Relaxed structures from a DFT study of F on O's site next to interstitial H in Al2O3 (R-3c)

They can include metastable forms, forms that only their symmetry keeps from distorting, and reference structures, such as a clean host or a free molecule. Many lattices were held, and may come from another functional. Learned potentials proposed many of the starting structures, and made any amorphous part.

A supercell with the defect (76 Al, 1 F, 1 H and 113 O atoms, charge +1, net moment 1 μB), relaxed in HSE06:
191
Lattice="4.7596 10.9917 -4.3321 7.1393 -9.6178 -4.3321 -11.8989 -1.374 -4.3321" pbc="T T T"
Al 0.001 -0.002 -11.072
Al 0.006 -2.745 -10.587
Al -2.391 1.372 -10.581
Al 2.387 1.375 -10.551
O -3.101 -5.386 -9.757
O -0.923 -4.12 -9.751
O -0.726 1.266 -9.76
O -0.923 4.119 -9.752
O -3.109 -2.859 -9.749
O 1.653 -2.859 -9.744
O -0.729 -1.258 -9.75
O 4.036 -1.264 -9.741
O -3.303 -0.003 -9.749
O 1.456 0.003 -9.749
O 6.221 0 -9.744
O 4.036 1.261 -9.742
O -3.112 2.86 -9.741
O 1.649 2.859 -9.749
O -3.109 5.384 -9.746
Al -4.753 -5.492 -8.91
Al 0.004 -5.49 -8.901
Al -2.379 -1.373 -8.905
Al 2.382 -1.375 -8.901
Al 7.142 -1.373 -8.905
Al -4.761 2.744 -8.904
Al -0.003 2.749 -8.903
Al 4.764 2.749 -8.903
Al -2.372 6.866 -8.902
Al -4.839 -8.241 -8.35
Al -2.372 -4.121 -8.423
Al 2.376 -4.117 -8.419
Al -4.759 -0.004 -8.425
Al -0.002 -0.002 -8.423
Al 4.761 -0.002 -8.416
Al 9.517 0.007 -8.428
Al -2.383 4.12 -8.417
Al 2.379 4.123 -8.423
Al -4.761 8.198 -8.411
O -3.826 -9.603 -7.612
O -6.446 -8.353 -7.568
O -1.648 -8.374 -7.591
O -4.028 -6.778 -7.596
O 0.728 -6.756 -7.582
O -6.212 -5.508 -7.588
O -1.457 -5.502 -7.586
O 3.294 -5.49 -7.578
O -4.026 -4.247 -7.587
O 0.726 -4.233 -7.58
O 5.49 -4.242 -7.572
O -6.403 -2.643 -7.581
O -1.649 -2.635 -7.583
O 3.109 -2.635 -7.578
O 7.868 -2.635 -7.582
O -3.836 -1.378 -7.584
O 0.923 -1.372 -7.58
O 5.685 -1.375 -7.579
O 10.444 -1.359 -7.585
O -6.412 -0.117 -7.578
O -1.652 -0.111 -7.584
O 3.108 -0.111 -7.579
O 7.87 -0.111 -7.583
O -4.035 1.483 -7.583
O 0.727 1.486 -7.583
O 5.487 1.486 -7.579
O 10.255 1.5 -7.595
O -1.458 2.747 -7.582
O 3.301 2.748 -7.582
O 8.058 2.745 -7.583
O -6.217 2.753 -7.583
O -4.032 4.008 -7.579
O 0.728 4.009 -7.58
O 5.486 4.01 -7.584
O -6.41 5.611 -7.581
O -1.649 5.603 -7.579
O 3.107 5.608 -7.585
O -3.831 6.856 -7.575
O 0.925 6.868 -7.581
O -6.41 8.128 -7.574
O -1.647 8.126 -7.579
O -4.027 9.697 -7.556
Al -7.156 -6.858 -6.723
Al -2.374 -6.873 -6.737
Al 2.377 -6.87 -6.739
Al -4.75 -2.756 -6.741
Al 0 -2.747 -6.739
Al 4.759 -2.744 -6.739
Al 9.517 -2.706 -6.743
Al -7.115 1.374 -6.737
Al -2.384 1.372 -6.748
Al 2.379 1.374 -6.745
Al 7.137 1.372 -6.74
Al -4.761 5.49 -6.733
Al 0 5.496 -6.741
Al 4.759 5.498 -6.748
Al -2.363 9.607 -6.724
Al 2.381 -9.616 -6.258
Al -4.761 -5.498 -6.256
Al 0 -5.494 -6.255
Al 4.737 -5.481 -6.255
Al -7.119 -1.394 -6.262
Al -2.381 -1.377 -6.26
Al 2.379 -1.373 -6.254
Al 7.135 -1.372 -6.258
Al -0.006 2.747 -6.262
Al 4.763 2.747 -6.26
Al -4.757 2.752 -6.26
Al -9.447 2.855 -6.339
Al -2.378 6.865 -6.253
Al 2.38 6.875 -6.262
Al 7.136 6.864 -6.257
O 4.037 -9.723 -5.421
O 1.655 -8.13 -5.415
O 6.462 -8.091 -5.413
O -0.923 -6.875 -5.421
O 3.845 -6.869 -5.415
O -3.109 -5.614 -5.421
O 1.653 -5.609 -5.414
O 6.438 -5.632 -5.423
O -5.486 -4.015 -5.417
O -0.728 -4.01 -5.416
O 4.031 -4.009 -5.409
O -8.063 -2.752 -5.411
O -3.3 -2.754 -5.419
O 6.219 -2.753 -5.417
O 1.456 -2.744 -5.411
O -10.267 -1.521 -5.373
O -5.48 -1.494 -5.415
O -0.731 -1.485 -5.414
O 4.034 -1.488 -5.416
O -7.819 0.095 -5.376
O -3.111 0.109 -5.417
O 1.647 0.119 -5.409
O 6.41 0.111 -5.415
O -5.678 1.378 -5.414
O -0.928 1.374 -5.416
O 3.834 1.378 -5.41
O -7.87 2.637 -5.423
O -3.112 2.634 -5.423
O 1.649 2.638 -5.415
O 6.41 2.634 -5.415
O -5.489 4.235 -5.415
O -0.726 4.229 -5.403
O 4.034 4.238 -5.424
O -3.304 5.496 -5.412
O 1.455 5.495 -5.414
O 6.216 5.494 -5.416
O -0.727 6.754 -5.411
O 4.032 6.761 -5.421
O 6.41 8.346 -5.413
O 1.652 8.359 -5.416
O 3.836 9.624 -5.416
F -10.366 1.486 -5.342
Al 4.747 -8.247 -4.573
Al -2.378 -4.125 -4.577
Al 2.375 -4.12 -4.57
Al -4.762 -0.008 -4.573
Al -0.01 -0.002 -4.581
Al 4.762 -0.004 -4.578
Al -2.393 4.124 -4.582
Al 2.386 4.126 -4.616
Al 4.753 8.245 -4.574
Al -9.441 -0.101 -4.49
Al 2.377 -6.869 -4.089
Al -4.755 -2.751 -4.092
Al 4.762 -2.751 -4.09
Al -0.001 -2.745 -4.091
Al -7.119 1.377 -4.081
Al -2.402 1.361 -4.111
Al 2.383 1.379 -4.104
Al -0.002 5.501 -4.092
Al 4.774 5.506 -4.105
O -1.65 -2.857 -3.251
O -4.029 -1.263 -3.25
O 3.31 -0.021 -3.26
O -4.037 1.261 -3.252
O -1.699 2.861 -3.267
O 3.126 2.9 -3.257
O 3.11 5.421 -3.273
O 3.103 -5.384 -3.246
O 0.922 -4.118 -3.25
O 3.111 -2.865 -3.247
O 0.73 -1.247 -3.244
O -6.213 -0.004 -3.241
O -1.458 0.011 -3.244
O 0.702 1.297 -3.25
O 0.931 4.109 -3.222
Al -0.101 2.766 -2.484
Al -2.381 -1.375 -2.411
Al 2.384 -1.391 -2.404
H 2.372 1.378 -2.086
Al -0.003 -0.005 -1.924
